Relaxed structures from a DFT study of SiH3(NiPr2) adsorbed on bare Pt(111)

They can include metastable forms and reference structures, such as a clean host or a free molecule. Learned potentials proposed many of the starting structures, and made any amorphous part.

A slab (C6H17NPt64Si), relaxed in r2SCAN+rVV10 with the first 32 atoms held:
89
Lattice="11.1024 0 0 -5.5512 9.615 0 0 0 28" pbc="T T F"
Pt 0 1.603 5
Pt 2.776 1.603 5
Pt 5.551 1.603 5
Pt 8.327 1.603 5
Pt -1.388 4.006 5
Pt 1.388 4.006 5
Pt 4.163 4.006 5
Pt 6.939 4.006 5
Pt -2.776 6.41 5
Pt 0 6.41 5
Pt 2.776 6.41 5
Pt 5.551 6.41 5
Pt -4.163 8.814 5
Pt -1.388 8.814 5
Pt 1.388 8.814 5
Pt 4.163 8.814 5
Pt 1.388 0.801 7.266
Pt 4.163 0.801 7.266
Pt 6.939 0.801 7.266
Pt 9.715 0.801 7.266
Pt 0 3.205 7.266
Pt 2.776 3.205 7.266
Pt 5.551 3.205 7.266
Pt 8.327 3.205 7.266
Pt -1.388 5.609 7.266
Pt 1.388 5.609 7.266
Pt 4.163 5.609 7.266
Pt 6.939 5.609 7.266
Pt -2.776 8.012 7.266
Pt 0 8.012 7.266
Pt 2.776 8.012 7.266
Pt 5.551 8.012 7.266
Pt 5.551 -0.001 9.51
Pt 1.39 2.404 9.507
Pt 4.166 2.404 9.509
Pt 6.937 2.404 9.509
Pt 9.713 2.403 9.507
Pt 0 4.807 9.51
Pt 2.777 4.808 9.509
Pt 5.551 4.808 9.509
Pt 8.325 4.808 9.509
Pt -1.388 7.21 9.512
Pt 1.389 7.21 9.512
Pt 4.164 7.21 9.512
Pt 6.939 7.21 9.512
Pt -2.775 9.613 9.509
Pt 2.776 9.613 9.509
Pt 5.551 9.611 9.508
Pt 0 1.603 11.778
Pt 2.783 1.599 11.787
Pt 5.551 1.6 11.794
Pt 8.32 1.599 11.787
Pt -1.392 4.008 11.789
Pt 1.393 4.008 11.789
Pt 4.167 4.004 11.793
Pt 6.936 4.004 11.793
Pt -2.774 6.408 11.796
Pt 0 6.413 11.795
Pt 2.775 6.409 11.796
Pt 5.551 6.404 11.796
Pt -4.159 8.807 11.794
Pt -1.385 8.811 11.795
Pt 1.386 8.812 11.795
Pt 4.16 8.808 11.794
H 0.002 1.588 14.199
H -1.342 3.322 14.182
H 1.329 3.339 14.194
H -4.274 9.095 14.287
H 4.324 9.074 14.284
H -1.294 4.901 14.974
H 1.234 4.924 14.968
C 9.859 0.144 15.147
C 1.283 0.173 15.144
H 2.17 0.805 15.06
H 8.957 0.755 15.075
C 0.01 1.014 15.146
C -1.284 3.824 15.16
C 1.251 3.85 15.165
H 2.148 3.608 15.739
H 8.923 3.554 15.723
C -0.014 3.416 15.905
H 4.249 9.147 16.051
H -4.189 9.187 16.054
N 0.003 1.987 16.238
H -0.022 3.95 16.866
Si -0.072 1.585 17.912
H 0.046 0.118 18.071
H 9.756 2.041 18.535
H 1.031 2.257 18.649

A slab (C6H17NPt64Si), relaxed in r2SCAN+rVV10 with the first 32 atoms held:
89
Lattice="11.1024 0 0 -5.5512 9.615 0 0 0 28" pbc="T T F"
Pt 0 1.603 5
Pt 2.776 1.603 5
Pt 5.551 1.603 5
Pt 8.327 1.603 5
Pt -1.388 4.006 5
Pt 1.388 4.006 5
Pt 4.163 4.006 5
Pt 6.939 4.006 5
Pt -2.776 6.41 5
Pt 0 6.41 5
Pt 2.776 6.41 5
Pt 5.551 6.41 5
Pt -4.163 8.814 5
Pt -1.388 8.814 5
Pt 1.388 8.814 5
Pt 4.163 8.814 5
Pt 1.388 0.801 7.266
Pt 4.163 0.801 7.266
Pt 6.939 0.801 7.266
Pt 9.715 0.801 7.266
Pt 0 3.205 7.266
Pt 2.776 3.205 7.266
Pt 5.551 3.205 7.266
Pt 8.327 3.205 7.266
Pt -1.388 5.609 7.266
Pt 1.388 5.609 7.266
Pt 4.163 5.609 7.266
Pt 6.939 5.609 7.266
Pt -2.776 8.012 7.266
Pt 0 8.012 7.266
Pt 2.776 8.012 7.266
Pt 5.551 8.012 7.266
Pt -0.001 0.001 9.509
Pt 2.773 -0.001 9.508
Pt 5.549 0 9.508
Pt -1.387 2.403 9.509
Pt 1.385 2.403 9.508
Pt 4.163 2.404 9.51
Pt 6.94 2.404 9.509
Pt -2.775 4.806 9.51
Pt 0 4.805 9.509
Pt 2.775 4.805 9.509
Pt 5.551 4.807 9.511
Pt -4.164 7.21 9.511
Pt -1.388 7.21 9.51
Pt 1.387 7.209 9.508
Pt 4.164 7.211 9.51
Pt 2.775 9.614 9.51
Pt 0 1.601 11.794
Pt 2.77 1.604 11.788
Pt 5.551 1.607 11.788
Pt 8.332 1.602 11.792
Pt -1.39 4.002 11.793
Pt 1.389 4.003 11.793
Pt 4.163 4.008 11.795
Pt 6.939 4.009 11.793
Pt -2.78 6.405 11.795
Pt -0.001 6.401 11.79
Pt 2.779 6.406 11.791
Pt 5.55 6.409 11.796
Pt -4.168 8.811 11.792
Pt -1.395 8.808 11.789
Pt 1.391 8.813 11.787
Pt 4.165 8.812 11.794
H 6.023 1.217 14.13
H 0.811 8.679 14.227
H -1.419 8.967 14.177
H 0.829 6.222 14.318
H 2.959 7.508 14.482
H 3.079 0.568 14.897
H 4.866 2.33 14.877
H -0.669 6.845 15.037
C 5.618 1.566 15.094
C -1.736 9.412 15.136
C 0.413 6.796 15.158
C 1.037 8.191 15.195
C 2.557 8.11 15.305
H 3.01 9.102 15.253
H 6.442 2.028 15.642
H -2.218 8.628 15.722
C 5.004 0.404 15.877
H 0.634 6.251 16.08
H 2.865 7.629 16.238
N 0.456 9.018 16.257
H 4.619 0.817 16.817
Si 1.061 8.978 17.873
H 7.846 0.169 18.094
H 1.375 7.583 18.27
H -0.007 9.527 18.742

A slab (C6H17NPt64Si), relaxed in r2SCAN+rVV10 with the first 32 atoms held:
89
Lattice="11.1024 0 0 -5.5512 9.615 0 0 0 28" pbc="T T F"
Pt 0 1.603 5
Pt 2.776 1.603 5
Pt 5.551 1.603 5
Pt 8.327 1.603 5
Pt -1.388 4.006 5
Pt 1.388 4.006 5
Pt 4.163 4.006 5
Pt 6.939 4.006 5
Pt -2.776 6.41 5
Pt 0 6.41 5
Pt 2.776 6.41 5
Pt 5.551 6.41 5
Pt -4.163 8.814 5
Pt -1.388 8.814 5
Pt 1.388 8.814 5
Pt 4.163 8.814 5
Pt 1.388 0.801 7.266
Pt 4.163 0.801 7.266
Pt 6.939 0.801 7.266
Pt 9.715 0.801 7.266
Pt 0 3.205 7.266
Pt 2.776 3.205 7.266
Pt 5.551 3.205 7.266
Pt 8.327 3.205 7.266
Pt -1.388 5.609 7.266
Pt 1.388 5.609 7.266
Pt 4.163 5.609 7.266
Pt 6.939 5.609 7.266
Pt -2.776 8.012 7.266
Pt 0 8.012 7.266
Pt 2.776 8.012 7.266
Pt 5.551 8.012 7.266
Pt 11.091 0.007 9.53
Pt -1.377 2.403 9.51
Pt 1.384 2.424 9.533
Pt 4.161 2.408 9.499
Pt 6.943 2.401 9.504
Pt -2.769 4.816 9.509
Pt 5.546 4.807 9.499
Pt -4.157 7.21 9.502
Pt -1.37 7.2 9.543
Pt 4.145 7.204 9.533
Pt -2.771 9.61 9.502
Pt -0.005 9.604 9.509
Pt 2.781 9.605 9.51
Pt 0.013 4.815 9.558
Pt 2.756 4.818 9.581
Pt 1.387 7.195 9.558
Pt 2.818 1.573 11.782
Pt 5.561 1.601 11.798
Pt 8.317 1.607 11.795
Pt -1.447 3.979 11.771
Pt 4.226 3.969 11.797
Pt 6.944 3.997 11.799
Pt 5.6 6.388 11.782
Pt -4.167 8.815 11.779
Pt 1.38 8.875 11.771
Pt -0.005 1.567 11.866
Pt -2.815 6.397 11.858
Pt -0.059 6.439 11.942
Pt 4.193 8.837 11.865
Pt -1.398 8.852 11.857
Pt 1.428 3.925 11.959
Pt 2.87 6.415 11.952
H -1.488 7.269 12.794
H 0.63 2.739 12.976
H 3.492 7.701 12.972
Si 1.377 5.629 13.497
H 3.371 4.807 14.85
H -1.265 5.458 14.872
H -0.162 7.812 14.982
N 1.484 5.598 15.168
C 2.747 5.055 15.721
H 2.018 3.024 15.848
C -0.863 5.264 15.871
H 3.694 6.988 15.922
H -0.688 4.191 15.962
C 0.204 7.553 15.979
C 0.427 6.048 16.095
H 1.132 8.1 16.15
C 2.504 3.762 16.489
C 3.494 6.105 16.532
H -1.622 5.561 16.597
H -0.54 7.887 16.706
H 3.455 3.348 16.83
H 4.447 5.701 16.875
H 0.793 5.828 17.101
H 1.877 3.927 17.368
H 2.924 6.412 17.412

A slab (C6H17NPt64Si), relaxed in r2SCAN+rVV10 with the first 32 atoms held:
89
Lattice="11.1024 0 0 -5.5512 9.615 0 0 0 28" pbc="T T F"
Pt 0 1.603 5
Pt 2.776 1.603 5
Pt 5.551 1.603 5
Pt 8.327 1.603 5
Pt -1.388 4.006 5
Pt 1.388 4.006 5
Pt 4.163 4.006 5
Pt 6.939 4.006 5
Pt -2.776 6.41 5
Pt 0 6.41 5
Pt 2.776 6.41 5
Pt 5.551 6.41 5
Pt -4.163 8.814 5
Pt -1.388 8.814 5
Pt 1.388 8.814 5
Pt 4.163 8.814 5
Pt 1.388 0.801 7.266
Pt 4.163 0.801 7.266
Pt 6.939 0.801 7.266
Pt 9.715 0.801 7.266
Pt 0 3.205 7.266
Pt 2.776 3.205 7.266
Pt 5.551 3.205 7.266
Pt 8.327 3.205 7.266
Pt -1.388 5.609 7.266
Pt 1.388 5.609 7.266
Pt 4.163 5.609 7.266
Pt 6.939 5.609 7.266
Pt -2.776 8.012 7.266
Pt 0 8.012 7.266
Pt 2.776 8.012 7.266
Pt 5.551 8.012 7.266
Pt 0 0.004 9.494
Pt 2.773 0.019 9.509
Pt 5.548 0.004 9.501
Pt 8.325 0.004 9.5
Pt -1.39 2.416 9.515
Pt 1.388 2.42 9.536
Pt 4.156 2.423 9.531
Pt 6.936 2.421 9.512
Pt -2.771 4.811 9.537
Pt 0.005 4.812 9.546
Pt 5.537 4.809 9.544
Pt -1.393 7.207 9.528
Pt 1.387 7.208 9.527
Pt 4.171 7.203 9.522
Pt 6.934 7.202 9.525
Pt 2.764 4.81 9.553
Pt -0.027 1.564 11.788
Pt 5.565 1.592 11.795
Pt 8.313 1.589 11.809
Pt 6.936 3.959 11.838
Pt -2.759 6.463 11.845
Pt 2.762 6.493 11.83
Pt -4.167 8.848 11.793
Pt -1.397 8.852 11.801
Pt 1.394 8.857 11.807
Pt 4.159 8.851 11.797
Pt 2.774 1.559 11.852
Pt -1.449 3.951 11.859
Pt 1.377 3.991 11.904
Pt 4.189 3.98 11.882
Pt 0.002 6.535 11.87
Pt 5.554 6.473 11.885
H 4.143 5.64 12.719
H 6.967 5.606 12.708
H 2.796 3.158 12.776
Si -0.095 4.899 13.431
H -0.391 2.787 14.833
H 1.339 7.144 14.808
H -1.226 7.364 14.786
N -0.154 4.825 15.103
C -0.346 3.478 15.688
H 8.601 3.618 15.749
C 1.268 6.719 15.815
C -1.247 6.939 15.794
H -2.195 6.413 15.919
H 1.768 3.112 15.957
C -0.063 5.997 15.998
H 2.107 6.035 15.955
C -1.677 3.377 16.422
C 0.848 3.072 16.543
H 1.359 7.542 16.528
H -1.205 7.765 16.507
H 9.282 2.361 16.795
H 0.715 2.051 16.906
H -0.105 5.601 17.017
H -1.714 4.055 17.278
H 0.961 3.723 17.413

A slab (C6H17NPt64Si), relaxed in r2SCAN+rVV10 with the first 32 atoms held:
89
Lattice="11.1024 0 0 -5.5512 9.615 0 0 0 28" pbc="T T F"
Pt 0 1.603 5
Pt 2.776 1.603 5
Pt 5.551 1.603 5
Pt 8.327 1.603 5
Pt -1.388 4.006 5
Pt 1.388 4.006 5
Pt 4.163 4.006 5
Pt 6.939 4.006 5
Pt -2.776 6.41 5
Pt 0 6.41 5
Pt 2.776 6.41 5
Pt 5.551 6.41 5
Pt -4.163 8.814 5
Pt -1.388 8.814 5
Pt 1.388 8.814 5
Pt 4.163 8.814 5
Pt 1.388 0.801 7.266
Pt 4.163 0.801 7.266
Pt 6.939 0.801 7.266
Pt 9.715 0.801 7.266
Pt 0 3.205 7.266
Pt 2.776 3.205 7.266
Pt 5.551 3.205 7.266
Pt 8.327 3.205 7.266
Pt -1.388 5.609 7.266
Pt 1.388 5.609 7.266
Pt 4.163 5.609 7.266
Pt 6.939 5.609 7.266
Pt -2.776 8.012 7.266
Pt 0 8.012 7.266
Pt 2.776 8.012 7.266
Pt 5.551 8.012 7.266
Pt 5.546 0.001 9.495
Pt 8.333 -0.001 9.513
Pt -1.391 2.414 9.53
Pt 1.376 2.399 9.513
Pt 4.162 2.419 9.512
Pt 6.948 2.399 9.502
Pt -2.78 4.82 9.533
Pt -0.008 4.813 9.521
Pt 2.779 4.814 9.521
Pt 5.545 4.82 9.532
Pt -1.403 7.208 9.537
Pt 1.385 7.2 9.519
Pt 4.171 7.219 9.547
Pt -5.547 9.612 9.538
Pt -2.787 9.614 9.518
Pt 6.934 7.204 9.554
Pt 0.024 1.646 11.846
Pt 2.786 1.626 11.807
Pt 5.546 1.604 11.802
Pt 8.28 1.619 11.845
Pt -1.388 3.98 11.843
Pt 1.387 3.996 11.788
Pt 6.926 3.951 11.779
Pt 0.032 6.436 11.846
Pt 2.722 6.429 11.843
Pt 1.361 8.813 11.793
Pt 4.127 8.816 11.833
Pt -1.362 8.867 11.789
Pt 4.148 3.954 11.855
Pt -2.759 6.397 11.905
Pt 5.515 6.381 11.908
Pt -4.141 8.914 11.871
H 9.696 0.815 12.711
H -1.323 5.591 12.763
H 4.077 5.572 12.759
Si -4.189 7.311 13.461
H -2.382 9.316 14.746
H 0.679 0.308 14.846
H 6.428 5.251 14.894
N 6.909 7.249 15.134
C 6.622 5.928 15.738
H -2.406 5.327 15.828
C -2.465 8.908 15.759
H -1.731 8.107 15.861
C -4.915 9.502 15.857
H 4.51 6.316 15.991
C -3.879 8.394 16.013
H 5.178 9.123 16.024
H 3.335 0.093 16.459
C 7.831 5.387 16.49
H 0.832 0.696 16.564
C 5.358 5.973 16.587
H 7.616 4.386 16.869
H 5.131 4.977 16.97
H -3.931 8.011 17.036
H -3.014 6.018 17.344
H 5.474 6.642 17.443

A slab (C6H17NPt64Si), relaxed in rev-vdW-DF2 with the first 32 atoms held:
89
Lattice="11.1835 0 0 -5.5917 9.6852 0 0 0 28.2044" pbc="T T F"
Pt 0 1.615 5.037
Pt 2.796 1.615 5.037
Pt 5.591 1.615 5.037
Pt 8.388 1.615 5.037
Pt -1.398 4.035 5.037
Pt 1.398 4.035 5.037
Pt 4.193 4.035 5.037
Pt 6.99 4.035 5.037
Pt -2.796 6.457 5.037
Pt 0 6.457 5.037
Pt 2.796 6.457 5.037
Pt 5.592 6.457 5.037
Pt -4.193 8.878 5.037
Pt -1.398 8.878 5.037
Pt 1.398 8.878 5.037
Pt 4.193 8.878 5.037
Pt 1.398 0.807 7.319
Pt 4.193 0.807 7.319
Pt 6.99 0.807 7.319
Pt 9.786 0.807 7.319
Pt 0 3.228 7.319
Pt 2.796 3.228 7.319
Pt 5.592 3.228 7.319
Pt 8.388 3.228 7.319
Pt -1.398 5.65 7.319
Pt 1.398 5.65 7.319
Pt 4.193 5.65 7.319
Pt 6.99 5.65 7.319
Pt -2.796 8.07 7.319
Pt 0 8.07 7.319
Pt 2.796 8.07 7.319
Pt 5.592 8.07 7.319
Pt 5.591 -0.001 9.579
Pt 1.399 2.421 9.576
Pt 4.195 2.421 9.579
Pt 6.987 2.421 9.578
Pt 9.783 2.421 9.576
Pt -0.001 4.842 9.579
Pt 2.796 4.842 9.578
Pt 5.591 4.843 9.579
Pt 8.385 4.843 9.578
Pt -1.399 7.263 9.581
Pt 1.398 7.263 9.58
Pt 4.193 7.262 9.581
Pt 6.989 7.263 9.581
Pt -2.796 9.683 9.578
Pt 2.795 9.683 9.577
Pt 5.591 9.682 9.578
Pt -0.002 1.615 11.864
Pt 2.799 1.612 11.87
Pt 5.59 1.612 11.877
Pt 8.38 1.612 11.869
Pt -1.403 4.035 11.872
Pt 1.399 4.035 11.872
Pt 4.194 4.034 11.876
Pt 6.985 4.034 11.876
Pt -2.796 6.455 11.879
Pt -0.001 6.458 11.877
Pt 2.793 6.455 11.879
Pt 5.59 6.453 11.878
Pt -4.192 8.874 11.878
Pt -1.398 8.876 11.877
Pt 1.394 8.876 11.877
Pt 4.189 8.873 11.875
H -0.077 1.628 14.378
H 1.314 3.353 14.408
H -1.335 3.461 14.352
H -4.344 9.234 14.447
H 4.314 9.164 14.409
H 8.949 0.738 15.239
H -1.247 5.011 15.217
C 9.872 0.142 15.297
C 1.222 0.218 15.331
H 2.106 0.871 15.287
C -0.071 1.039 15.323
H 1.301 4.908 15.266
C 1.254 3.818 15.41
C -1.284 3.92 15.359
H 8.971 3.664 15.891
H 2.135 3.499 15.986
C -0.046 3.435 16.125
H 4.231 9.177 16.186
H -4.301 9.276 16.234
N -0.11 1.997 16.438
H -0.044 3.954 17.102
Si -0.48 1.524 18.07
H -0.059 0.112 18.284
H 9.247 1.631 18.413
H 0.269 2.437 18.981

A slab (C6H17NPt64Si), relaxed in vdW-DF2 with the first 32 atoms held:
89
Lattice="11.6431 0 0 -5.8215 10.0832 0 0 0 29.3636" pbc="T T F"
Pt 0 1.681 5.243
Pt 2.911 1.681 5.243
Pt 5.821 1.681 5.243
Pt 8.732 1.681 5.243
Pt -1.456 4.201 5.243
Pt 1.456 4.201 5.243
Pt 4.366 4.201 5.243
Pt 7.277 4.201 5.243
Pt -2.911 6.722 5.243
Pt 0 6.722 5.243
Pt 2.911 6.722 5.243
Pt 5.821 6.722 5.243
Pt -4.366 9.243 5.243
Pt -1.456 9.243 5.243
Pt 1.456 9.243 5.243
Pt 4.366 9.243 5.243
Pt 1.456 0.84 7.62
Pt 4.366 0.84 7.62
Pt 7.277 0.84 7.62
Pt 10.188 0.84 7.62
Pt 0 3.361 7.62
Pt 2.911 3.361 7.62
Pt 5.821 3.361 7.62
Pt 8.732 3.361 7.62
Pt -1.456 5.882 7.62
Pt 1.456 5.882 7.62
Pt 4.366 5.882 7.62
Pt 7.277 5.882 7.62
Pt -2.911 8.402 7.62
Pt 0 8.402 7.62
Pt 2.911 8.402 7.62
Pt 5.821 8.402 7.62
Pt 1.46 2.518 9.966
Pt 4.37 2.519 9.972
Pt 7.276 2.519 9.972
Pt 10.186 2.518 9.967
Pt 0.001 5.04 9.971
Pt 2.915 5.04 9.971
Pt 5.823 5.039 9.973
Pt 8.73 5.04 9.971
Pt -1.455 7.559 9.975
Pt 1.457 7.559 9.975
Pt 4.367 7.558 9.974
Pt 7.278 7.558 9.974
Pt -2.909 10.079 9.971
Pt 0.001 10.08 9.974
Pt 2.911 10.079 9.971
Pt 5.823 10.076 9.969
Pt 0.002 1.675 12.352
Pt 2.918 1.672 12.368
Pt 5.824 1.673 12.377
Pt 8.73 1.672 12.37
Pt -1.456 4.196 12.365
Pt 1.461 4.196 12.365
Pt 4.37 4.194 12.376
Pt 7.278 4.194 12.376
Pt -2.907 6.715 12.379
Pt 0.002 6.717 12.378
Pt 2.912 6.715 12.379
Pt 5.824 6.714 12.378
Pt -4.361 9.233 12.372
Pt -1.452 9.235 12.377
Pt 1.456 9.235 12.377
Pt 4.365 9.233 12.372
H 0.027 1.643 15.17
H 1.421 3.419 15.16
H -1.28 3.488 15.152
H -4.513 9.615 15.218
H 4.574 9.616 15.214
H 2.203 0.822 16.039
H 9.498 0.813 16.047
H -1.178 5.04 15.985
H 1.387 4.975 15.99
C 1.311 0.194 16.092
C 10.394 0.19 16.091
C 0.029 1.061 16.099
C 1.362 3.893 16.144
C -1.205 3.957 16.138
H 2.245 3.602 16.717
H -2.105 3.709 16.704
C 0.067 3.494 16.892
H 4.515 9.638 16.98
H -4.447 9.656 16.988
N 0.034 2.04 17.226
H 0.08 4.021 17.853
Si -0.214 1.591 18.899
H 0.118 0.162 19.076
H 10.03 1.807 19.355
H 0.662 2.436 19.743

A slab (C6H17NPt64Si), relaxed in rev-vdW-DF2 with the first 32 atoms held:
89
Lattice="11.1835 0 0 -5.5917 9.6852 0 0 0 28.2044" pbc="T T F"
Pt 0 1.615 5.037
Pt 2.796 1.615 5.037
Pt 5.591 1.615 5.037
Pt 8.388 1.615 5.037
Pt -1.398 4.035 5.037
Pt 1.398 4.035 5.037
Pt 4.193 4.035 5.037
Pt 6.99 4.035 5.037
Pt -2.796 6.457 5.037
Pt 0 6.457 5.037
Pt 2.796 6.457 5.037
Pt 5.592 6.457 5.037
Pt -4.193 8.878 5.037
Pt -1.398 8.878 5.037
Pt 1.398 8.878 5.037
Pt 4.193 8.878 5.037
Pt 1.398 0.807 7.319
Pt 4.193 0.807 7.319
Pt 6.99 0.807 7.319
Pt 9.786 0.807 7.319
Pt 0 3.228 7.319
Pt 2.796 3.228 7.319
Pt 5.592 3.228 7.319
Pt 8.388 3.228 7.319
Pt -1.398 5.65 7.319
Pt 1.398 5.65 7.319
Pt 4.193 5.65 7.319
Pt 6.99 5.65 7.319
Pt -2.796 8.07 7.319
Pt 0 8.07 7.319
Pt 2.796 8.07 7.319
Pt 5.592 8.07 7.319
Pt 0.001 0.002 9.565
Pt 2.795 0.016 9.578
Pt 5.59 0.003 9.572
Pt 8.387 0.003 9.57
Pt -1.397 2.431 9.582
Pt 1.399 2.433 9.6
Pt 4.188 2.438 9.599
Pt 6.989 2.437 9.581
Pt -2.791 4.847 9.603
Pt 0.006 4.847 9.613
Pt 2.788 4.845 9.618
Pt 5.581 4.845 9.611
Pt -1.402 7.26 9.595
Pt 1.398 7.26 9.595
Pt 4.201 7.256 9.592
Pt 6.985 7.255 9.594
Pt -0.023 1.575 11.871
Pt 2.799 1.567 11.934
Pt 5.609 1.602 11.879
Pt 8.377 1.599 11.892
Pt -1.459 3.978 11.933
Pt 6.989 3.986 11.92
Pt -2.777 6.507 11.924
Pt 2.783 6.536 11.912
Pt -4.195 8.91 11.878
Pt -1.406 8.915 11.886
Pt 1.408 8.92 11.89
Pt 4.192 8.913 11.881
Pt 1.398 4.015 11.97
Pt 4.226 4.008 11.962
Pt 5.597 6.517 11.964
Pt 0.002 6.585 11.952
H 7.021 5.644 12.8
H 4.172 5.681 12.81
H 2.818 3.18 12.865
Si -0.077 4.924 13.514
H -0.108 2.751 14.862
H -1.424 7.248 14.924
H 1.172 7.265 14.976
N -0.11 4.804 15.196
C -0.137 3.422 15.743
H 8.879 3.301 15.82
C -1.411 6.79 15.927
H 2.02 3.3 15.984
H -2.312 6.168 16.028
C 1.122 6.812 15.98
C -0.141 5.958 16.124
H 2.027 6.205 16.127
C -1.443 3.138 16.484
C 1.11 3.13 16.578
H -1.458 7.602 16.668
H 1.12 7.628 16.717
H 9.722 2.092 16.823
H 1.103 2.08 16.907
H -0.159 5.531 17.14
H -1.556 3.781 17.371
H 1.155 3.762 17.477

A slab (C6H17NPt64Si), relaxed in vdW-DF2 with the first 32 atoms held:
89
Lattice="11.6431 0 0 -5.8215 10.0832 0 0 0 29.3636" pbc="T T F"
Pt 0 1.681 5.243
Pt 2.911 1.681 5.243
Pt 5.821 1.681 5.243
Pt 8.732 1.681 5.243
Pt -1.456 4.201 5.243
Pt 1.456 4.201 5.243
Pt 4.366 4.201 5.243
Pt 7.277 4.201 5.243
Pt -2.911 6.722 5.243
Pt 0 6.722 5.243
Pt 2.911 6.722 5.243
Pt 5.821 6.722 5.243
Pt -4.366 9.243 5.243
Pt -1.456 9.243 5.243
Pt 1.456 9.243 5.243
Pt 4.366 9.243 5.243
Pt 1.456 0.84 7.62
Pt 4.366 0.84 7.62
Pt 7.277 0.84 7.62
Pt 10.188 0.84 7.62
Pt 0 3.361 7.62
Pt 2.911 3.361 7.62
Pt 5.821 3.361 7.62
Pt 8.732 3.361 7.62
Pt -1.456 5.882 7.62
Pt 1.456 5.882 7.62
Pt 4.366 5.882 7.62
Pt 7.277 5.882 7.62
Pt -2.911 8.402 7.62
Pt 0 8.402 7.62
Pt 2.911 8.402 7.62
Pt 5.821 8.402 7.62
Pt 0 0.01 9.947
Pt 2.91 0.029 9.969
Pt 5.817 0.009 9.961
Pt 8.728 0.011 9.958
Pt -1.457 2.549 9.976
Pt 7.274 2.55 9.97
Pt 1.456 2.551 9.998
Pt 4.355 2.552 9.995
Pt -2.901 5.055 10.006
Pt 0.004 5.057 10.016
Pt 2.895 5.054 10.021
Pt 5.807 5.052 10.011
Pt -1.456 7.561 9.996
Pt 1.448 7.561 9.993
Pt 4.373 7.558 9.982
Pt 7.273 7.557 9.986
Pt -0.035 1.646 12.357
Pt 2.906 1.64 12.447
Pt 5.84 1.683 12.373
Pt 8.713 1.681 12.396
Pt 7.275 4.152 12.425
Pt -2.887 6.819 12.424
Pt 2.889 6.855 12.407
Pt -4.373 9.307 12.374
Pt -1.471 9.311 12.389
Pt 1.467 9.318 12.396
Pt 4.361 9.309 12.378
Pt -1.532 4.141 12.475
Pt 1.432 4.203 12.494
Pt 4.404 4.181 12.473
Pt 5.823 6.831 12.481
Pt 0.003 6.912 12.508
H 4.338 5.93 13.209
H 7.309 5.888 13.193
H 2.953 3.314 13.289
Si -0.104 5.157 14.019
H -0.662 3.049 15.469
H 1.795 7.129 15.485
H -0.749 7.818 15.54
N -0.128 5.056 15.719
C -0.472 3.714 16.319
H 1.597 3.047 16.469
H 9.047 4.153 16.526
C 1.652 6.677 16.471
C -0.818 7.345 16.523
H 2.358 5.85 16.572
C 0.198 6.189 16.655
H -1.839 6.983 16.657
C 0.714 3.121 17.107
C -1.775 3.78 17.141
H 1.891 7.434 17.223
H -0.616 8.108 17.279
H 0.458 2.118 17.456
H 9.605 2.781 17.496
H 0.109 5.778 17.663
H 0.965 3.726 17.982
H -1.671 4.428 18.015
